Relaxed structures from a DFT study of WCl6 adsorbed on amorphous Al2O3 with 7.2 OH per nm²

They can include metastable forms and reference structures, such as a clean host or a free molecule. Learned potentials proposed many of the starting structures, and made any amorphous part.

A slab (Al36Cl6H14O61W), relaxed in r2SCAN+rVV10 with the first 52 atoms held:
118
Lattice="10.3634 0 0 -0.0736 10.699 0 0 0 33" pbc="T T F"
H 0.559 4.656 5
H 9.607 0.713 5.199
H 5.632 10.403 5.731
O 0.467 5.129 5.829
O 9.748 10.666 5.761
H 9.216 6.821 6.071
O 5.081 10.394 6.52
H 5.85 3.325 6.611
H 1.074 0.032 6.696
O 8.667 6.339 6.703
O 9.895 2.857 6.856
O 7.309 9.059 6.923
O 7.394 1.112 7.008
O 5.21 2.731 7.013
O 2.407 3.369 7.13
Al 9.449 4.684 7.081
Al 1.776 5.05 7.104
O 2.843 6.349 7.106
Al 8.641 10.293 7.097
O 1.708 0.529 7.281
Al 1.059 2.227 7.485
Al 5.694 1.061 7.626
O 7.882 4.029 7.639
O 9.609 8.793 7.656
Al 5.698 9.097 7.78
Al 8.473 2.212 7.85
Al 8.071 7.673 7.858
O 3.776 9.044 8.201
Al 3.864 3.176 8.336
O 0.419 4.942 8.326
O 9.387 0.712 8.424
Al 3.141 7.388 8.432
O 4.031 1.361 8.509
O 6.329 7.542 8.528
Al 2.936 10.63 8.5
O 5.972 10.427 8.972
Al 6.879 4.149 9.114
O 0.801 2.328 9.245
O 5.134 4.168 9.174
Al 10.305 8.272 9.16
O 1.593 7.613 9.329
O 9.011 7.104 9.36
O 7.605 2.534 9.503
O 2.728 4.054 9.619
Al 0.226 0.58 9.739
O 4.096 6.629 9.674
Al 0.954 4.024 9.782
O 1.936 10.629 9.955
O 7.274 5.504 10.122
Al 5.875 6.843 10.183
O 9.971 9.604 10.252
Al 4.009 4.947 10.604
Al 5.876 10.12 10.64
Al 8.894 5.93 10.706
O 10.069 4.555 10.958
Al 8.007 1.816 11.092
Al 1.992 7.278 11.078
O 9.727 1.31 11.21
O 6.367 8.452 11.194
O 4.379 10.547 11.501
O 6.87 0.554 11.58
O 2.479 5.653 11.566
O 5.235 5.974 11.617
O 0.283 7.433 11.668
Al 2.546 10.399 11.682
O 4.49 3.602 11.815
Al 10.103 9.137 11.901
O 2.747 8.532 12.064
O 7.609 3.115 12.181
O 2.301 1.439 12.306
O 8.627 5.933 12.512
O 0.892 10.239 12.524
Al 0.376 1.223 12.727
Al 3.507 2.546 12.806
Al 6.014 3.338 12.811
Al 9.704 4.353 12.833
Al 7.077 8.514 12.871
Al 5.368 0.226 13.039
O 8.825 8.61 12.954
Al 2.259 5.401 13.297
Al 5.146 6.152 13.32
O 0.212 2.889 13.368
O 5.06 1.904 13.495
Al 9.957 7.054 13.458
O 0.56 5.527 13.555
H 1.619 3.344 13.84
O 2.577 3.72 13.799
O 6.499 7.154 13.803
O 6.636 9.991 13.784
O 6.042 4.727 13.927
O 3.504 6.551 13.884
Al 2.856 8.34 13.934
O 3.934 9.938 13.909
O 9.449 0.833 13.981
Al 7.654 5.641 14.101
O 0.995 8.054 14.171
O 8.649 4.17 14.356
Al 8.026 10.67 14.698
Al 9.225 2.52 14.77
O 8.861 6.768 14.946
H 4 10.002 14.88
H 0.882 8.303 15.098
O 7.596 1.623 15.252
H 8.565 7.612 15.348
O 2.993 8.568 15.705
O 8.392 9.42 15.848
Cl 2.339 1.151 15.863
H 6.926 1.9 15.882
O 10.096 2.513 16.277
H 3.139 7.813 16.274
Cl 4.72 3.231 16.602
H 8.882 9.644 16.64
H 10.262 3.355 16.702
Cl 5.23 0.058 16.96
W 3.601 1.536 17.709
Cl 2.077 3.055 18.466
Cl 2.463 10.52 18.767
Cl 4.896 1.899 19.573

A slab (Al36Cl6H14O61W), relaxed in r2SCAN+rVV10 with the first 52 atoms held:
118
Lattice="10.3634 0 0 -0.0736 10.699 0 0 0 33" pbc="T T F"
H 0.559 4.656 5
H 9.607 0.713 5.199
H 5.632 10.403 5.731
O 0.467 5.129 5.829
O 9.748 10.666 5.761
H 9.216 6.821 6.071
O 5.081 10.394 6.52
H 5.85 3.325 6.611
H 1.074 0.032 6.696
O 8.667 6.339 6.703
O 9.895 2.857 6.856
O 7.309 9.059 6.923
O 7.394 1.112 7.008
O 5.21 2.731 7.013
O 2.407 3.369 7.13
Al 9.449 4.684 7.081
Al 1.776 5.05 7.104
O 2.843 6.349 7.106
Al 8.641 10.293 7.097
O 1.708 0.529 7.281
Al 1.059 2.227 7.485
Al 5.694 1.061 7.626
O 7.882 4.029 7.639
O 9.609 8.793 7.656
Al 5.698 9.097 7.78
Al 8.473 2.212 7.85
Al 8.071 7.673 7.858
O 3.776 9.044 8.201
Al 3.864 3.176 8.336
O 0.419 4.942 8.326
O 9.387 0.712 8.424
Al 3.141 7.388 8.432
O 4.031 1.361 8.509
O 6.329 7.542 8.528
Al 2.936 10.63 8.5
O 5.972 10.427 8.972
Al 6.879 4.149 9.114
O 0.801 2.328 9.245
O 5.134 4.168 9.174
Al 10.305 8.272 9.16
O 1.593 7.613 9.329
O 9.011 7.104 9.36
O 7.605 2.534 9.503
O 2.728 4.054 9.619
Al 0.226 0.58 9.739
O 4.096 6.629 9.674
Al 0.954 4.024 9.782
O 1.936 10.629 9.955
O 7.274 5.504 10.122
Al 5.875 6.843 10.183
O 9.971 9.604 10.252
Al 4.009 4.947 10.604
Al 5.886 10.121 10.642
Al 8.892 5.935 10.7
O 10.054 4.547 10.952
Al 8.017 1.816 11.087
Al 1.988 7.266 11.082
O 9.745 1.325 11.219
O 6.373 8.449 11.192
O 4.388 10.535 11.503
O 6.891 0.552 11.572
O 2.477 5.65 11.57
O 5.234 5.971 11.619
O 0.267 7.42 11.659
Al 2.552 10.394 11.684
O 4.514 3.567 11.772
Al 10.098 9.122 11.897
O 2.732 8.533 12.061
O 7.636 3.119 12.184
O 2.313 1.421 12.331
O 8.612 5.93 12.509
O 0.881 10.224 12.532
Al 0.403 1.204 12.72
Al 3.496 2.584 12.837
Al 6.014 3.33 12.782
Al 9.674 4.364 12.807
Al 7.068 8.507 12.872
Al 5.352 0.225 13.047
O 8.819 8.615 12.961
O 0.302 2.918 13.337
Al 2.267 5.356 13.313
Al 5.13 6.141 13.323
O 5.074 1.904 13.495
O 0.547 5.513 13.534
Al 9.958 7.041 13.46
H 1.244 3.254 13.658
O 2.624 3.74 13.796
O 6.489 7.147 13.805
O 6.639 9.995 13.78
O 6.049 4.716 13.912
O 3.495 6.565 13.881
Al 2.846 8.327 13.934
O 3.934 9.925 13.912
O 9.434 0.918 13.967
Al 7.641 5.634 14.092
O 0.98 8.046 14.168
O 8.654 4.146 14.339
Al 8.046 10.659 14.669
Al 9.151 2.522 14.861
O 8.855 6.742 14.943
H 3.988 9.985 14.884
H 0.855 8.334 15.081
O 7.601 1.575 15.335
H 8.572 7.588 15.349
O 2.961 8.586 15.705
O 8.48 9.411 15.796
Cl 2.368 1.173 15.873
H 6.892 1.809 15.939
O 10.098 2.559 16.303
H 3.092 7.837 16.285
Cl 4.781 3.204 16.62
H 0.055 3.403 16.622
H 8.886 9.651 16.63
Cl 5.227 0.019 16.975
W 3.627 1.535 17.72
Cl 2.133 3.079 18.486
Cl 2.459 10.535 18.779
Cl 4.924 1.865 19.59

A slab (Al36Cl6H14O61W), relaxed in r2SCAN+rVV10 with the first 52 atoms held:
118
Lattice="10.3634 0 0 -0.0736 10.699 0 0 0 33" pbc="T T F"
H 0.559 4.656 5
H 9.607 0.713 5.199
H 5.632 10.403 5.731
O 0.467 5.129 5.829
O 9.748 10.666 5.761
H 9.216 6.821 6.071
O 5.081 10.394 6.52
H 5.85 3.325 6.611
H 1.074 0.032 6.696
O 8.667 6.339 6.703
O 9.895 2.857 6.856
O 7.309 9.059 6.923
O 7.394 1.112 7.008
O 5.21 2.731 7.013
O 2.407 3.369 7.13
Al 9.449 4.684 7.081
Al 1.776 5.05 7.104
O 2.843 6.349 7.106
Al 8.641 10.293 7.097
O 1.708 0.529 7.281
Al 1.059 2.227 7.485
Al 5.694 1.061 7.626
O 7.882 4.029 7.639
O 9.609 8.793 7.656
Al 5.698 9.097 7.78
Al 8.473 2.212 7.85
Al 8.071 7.673 7.858
O 3.776 9.044 8.201
Al 3.864 3.176 8.336
O 0.419 4.942 8.326
O 9.387 0.712 8.424
Al 3.141 7.388 8.432
O 4.031 1.361 8.509
O 6.329 7.542 8.528
Al 2.936 10.63 8.5
O 5.972 10.427 8.972
Al 6.879 4.149 9.114
O 0.801 2.328 9.245
O 5.134 4.168 9.174
Al 10.305 8.272 9.16
O 1.593 7.613 9.329
O 9.011 7.104 9.36
O 7.605 2.534 9.503
O 2.728 4.054 9.619
Al 0.226 0.58 9.739
O 4.096 6.629 9.674
Al 0.954 4.024 9.782
O 1.936 10.629 9.955
O 7.274 5.504 10.122
Al 5.875 6.843 10.183
O 9.971 9.604 10.252
Al 4.009 4.947 10.604
Al 5.888 10.121 10.642
Al 8.892 5.935 10.702
O 10.05 4.544 10.95
Al 8.018 1.816 11.086
Al 1.986 7.265 11.082
O 9.745 1.325 11.213
O 6.373 8.449 11.194
O 4.388 10.531 11.499
O 6.889 0.555 11.575
O 2.475 5.648 11.568
O 5.233 5.972 11.622
O 0.261 7.415 11.659
Al 2.551 10.393 11.688
O 4.522 3.562 11.755
Al 10.094 9.118 11.897
O 2.727 8.534 12.062
O 7.646 3.126 12.18
O 2.306 1.422 12.32
O 8.605 5.921 12.514
O 0.875 10.221 12.537
Al 0.395 1.2 12.716
Al 3.497 2.583 12.812
Al 6.018 3.332 12.771
Al 9.657 4.35 12.805
Al 7.063 8.504 12.875
Al 5.345 0.229 13.042
O 8.814 8.612 12.962
O 0.299 2.911 13.337
Al 2.262 5.357 13.314
Al 5.127 6.142 13.327
O 5.076 1.91 13.485
O 0.539 5.502 13.526
Al 9.951 7.029 13.459
H 1.237 3.247 13.651
O 2.63 3.736 13.777
O 6.489 7.144 13.808
O 6.622 9.992 13.787
O 9.399 0.921 13.936
O 6.044 4.71 13.907
O 3.488 6.575 13.868
Al 2.84 8.337 13.935
O 3.888 9.987 13.905
Al 7.637 5.624 14.104
O 0.975 8.032 14.173
O 8.651 4.131 14.351
Al 8.042 10.651 14.664
Al 9.171 2.51 14.878
O 8.853 6.733 14.947
H 3.887 10.062 14.877
H 0.814 8.385 15.057
O 7.611 1.557 15.38
H 8.571 7.578 15.354
O 2.992 8.639 15.688
O 8.488 9.407 15.791
H 6.982 1.783 16.065
O 10.149 2.473 16.288
H 2.942 7.912 16.308
Cl 4.352 3.061 16.388
H 0.264 3.251 16.571
Cl 2.01 5.321 16.6
H 8.952 9.654 16.592
Cl 5.136 6.159 16.843
W 3.777 4.646 17.924
Cl 2.39 3.159 18.96
Cl 5.524 4.005 19.261
Cl 3.228 6.267 19.453

A slab (Al36Cl6H14O61W), relaxed in r2SCAN+rVV10 with the first 52 atoms held:
118
Lattice="10.3634 0 0 -0.0736 10.699 0 0 0 33" pbc="T T F"
H 0.559 4.656 5
H 9.607 0.713 5.199
H 5.632 10.403 5.731
O 0.467 5.129 5.829
O 9.748 10.666 5.761
H 9.216 6.821 6.071
O 5.081 10.394 6.52
H 5.85 3.325 6.611
H 1.074 0.032 6.696
O 8.667 6.339 6.703
O 9.895 2.857 6.856
O 7.309 9.059 6.923
O 7.394 1.112 7.008
O 5.21 2.731 7.013
O 2.407 3.369 7.13
Al 9.449 4.684 7.081
Al 1.776 5.05 7.104
O 2.843 6.349 7.106
Al 8.641 10.293 7.097
O 1.708 0.529 7.281
Al 1.059 2.227 7.485
Al 5.694 1.061 7.626
O 7.882 4.029 7.639
O 9.609 8.793 7.656
Al 5.698 9.097 7.78
Al 8.473 2.212 7.85
Al 8.071 7.673 7.858
O 3.776 9.044 8.201
Al 3.864 3.176 8.336
O 0.419 4.942 8.326
O 9.387 0.712 8.424
Al 3.141 7.388 8.432
O 4.031 1.361 8.509
O 6.329 7.542 8.528
Al 2.936 10.63 8.5
O 5.972 10.427 8.972
Al 6.879 4.149 9.114
O 0.801 2.328 9.245
O 5.134 4.168 9.174
Al 10.305 8.272 9.16
O 1.593 7.613 9.329
O 9.011 7.104 9.36
O 7.605 2.534 9.503
O 2.728 4.054 9.619
Al 0.226 0.58 9.739
O 4.096 6.629 9.674
Al 0.954 4.024 9.782
O 1.936 10.629 9.955
O 7.274 5.504 10.122
Al 5.875 6.843 10.183
O 9.971 9.604 10.252
Al 4.009 4.947 10.604
Al 5.884 10.111 10.638
Al 8.893 5.935 10.707
O 10.063 4.55 10.96
Al 8.009 1.817 11.093
Al 1.985 7.263 11.076
O 9.74 1.33 11.213
O 6.379 8.448 11.198
O 4.387 10.53 11.501
O 6.876 0.548 11.579
O 2.487 5.655 11.579
O 5.232 5.975 11.62
O 0.27 7.416 11.656
Al 2.549 10.414 11.677
O 4.508 3.569 11.774
Al 10.102 9.118 11.893
O 2.726 8.546 12.04
O 7.608 3.119 12.174
O 2.311 1.427 12.332
O 8.619 5.928 12.517
O 0.874 10.231 12.534
Al 0.385 1.212 12.726
Al 3.494 2.588 12.844
Al 6.003 3.336 12.792
Al 9.693 4.371 12.824
Al 7.079 8.51 12.883
Al 5.387 0.236 13.02
O 8.831 8.609 12.962
O 0.324 2.925 13.346
Al 2.279 5.361 13.323
Al 5.136 6.152 13.323
O 5.066 1.897 13.496
O 0.563 5.531 13.544
Al 9.96 7.046 13.477
H 1.26 3.254 13.666
O 2.649 3.754 13.813
O 6.491 7.152 13.81
O 6.644 9.997 13.794
O 9.374 0.951 13.923
O 6.04 4.723 13.919
O 3.494 6.612 13.877
Al 2.821 8.365 13.881
O 3.928 9.898 13.917
Al 7.644 5.627 14.104
O 0.997 8.063 14.187
O 8.652 4.132 14.329
Al 8.05 10.664 14.693
H 3.941 10.171 14.849
Al 9.14 2.52 14.906
O 8.856 6.736 14.944
H 0.73 8.682 14.889
O 7.591 1.558 15.402
H 8.59 7.574 15.378
O 3.095 8.307 15.792
O 8.549 9.406 15.774
Cl 1.639 10.491 15.901
H 3.584 7.482 15.978
H 7.059 1.721 16.183
O 10.017 2.484 16.363
H 9.085 9.635 16.538
H 0.429 2.998 16.576
Cl 4.764 10.435 17.052
W 2.878 9.195 17.641
Cl 4.246 7.166 17.841
Cl 0.991 7.95 17.912
Cl 1.992 0.36 18.693
Cl 3.56 9.049 19.869
